Relaxed surfaces of TiAl2B6 (P6/mmm)

Miller indices refer to the conventional cell with roughly a = 3.0 Å, c = 29.3 Å. A slab's termination, or an adsorbate's site, needn't be the most stable one. Unless it was free, the lattice is the bulk crystal's, which may come from another functional.

A (0001) slab (12 Al, 36 B and 6 Ti atoms), relaxed in r2SCAN with the first 40 atoms held:
54
Lattice="3.0006 0 0 0 5.1972 0 0 0 44.0191" pbc="T T F"
B 1.5 0.866 12.233
B 0 1.732 12.233
B 0 3.465 12.233
B 1.5 4.331 12.233
Al 0 0 13.876
Al 1.5 2.599 13.876
B 1.5 0.866 15.487
B 0 1.732 15.487
B 0 3.465 15.487
B 1.5 4.331 15.487
Al 0 0 17.152
Al 1.5 2.599 17.152
B 1.5 0.866 18.735
B 0 1.732 18.735
B 0 3.465 18.735
B 1.5 4.331 18.735
Ti 0 0 20.417
Ti 1.5 2.599 20.417
B 1.5 0.866 22.025
B 0 1.732 22.025
B 0 3.465 22.025
B 1.5 4.331 22.025
Ti 0 0 23.641
Ti 1.5 2.599 23.641
B 1.5 0.866 25.256
B 0 1.732 25.256
B 0 3.465 25.256
B 1.5 4.331 25.256
Ti 0 0 26.864
Ti 1.5 2.599 26.864
B 1.5 0.866 28.546
B 0 1.732 28.546
B 0 3.465 28.546
B 1.5 4.331 28.546
Al 0 0 30.129
Al 1.5 2.599 30.129
B 1.5 0.866 31.794
B 0 1.732 31.794
B 0 3.465 31.794
B 1.5 4.331 31.794
Al 0 0 7.438
B 1.5 0.872 9.048
B 0 1.729 8.99
B 0 3.469 8.99
B 1.5 4.325 9.048
Al 1.5 2.599 10.496
Al 0 0 10.583
Al 1.5 2.599 33.44
Al 0 0 33.523
B 1.5 0.867 35.038
B 0 1.725 34.976
B 0 3.472 34.976
B 1.5 4.33 35.038
Al 1.5 2.599 36.576

A (0001) slab (6 Al, 18 B and 3 Ti atoms), relaxed in r2SCAN with the first 18 atoms held:
27
Lattice="3.0006 0 0 -1.5003 2.5986 0 0 0 42.3983" pbc="T T F"
B 1.5 0.866 12.233
B 0 1.732 12.233
Al 0 0 13.876
B 1.5 0.866 15.487
B 0 1.732 15.487
Al 0 0 17.152
B 1.5 0.866 18.735
B 0 1.732 18.735
Ti 0 0 20.417
B 1.5 0.866 22.025
B 0 1.732 22.025
Ti 0 0 23.641
B 1.5 0.866 25.256
B 0 1.732 25.256
Ti 0 0 26.864
B 1.5 0.866 28.546
B 0 1.732 28.546
Al 0 0 30.129
Al 0 0 7.224
B 1.5 0.866 8.986
B 0 1.732 8.986
Al 0 0 10.578
B 1.5 0.866 31.74
B 0 1.732 31.74
Al 0 0 33.497
B 1.5 0.866 34.944
B 0 1.732 34.944
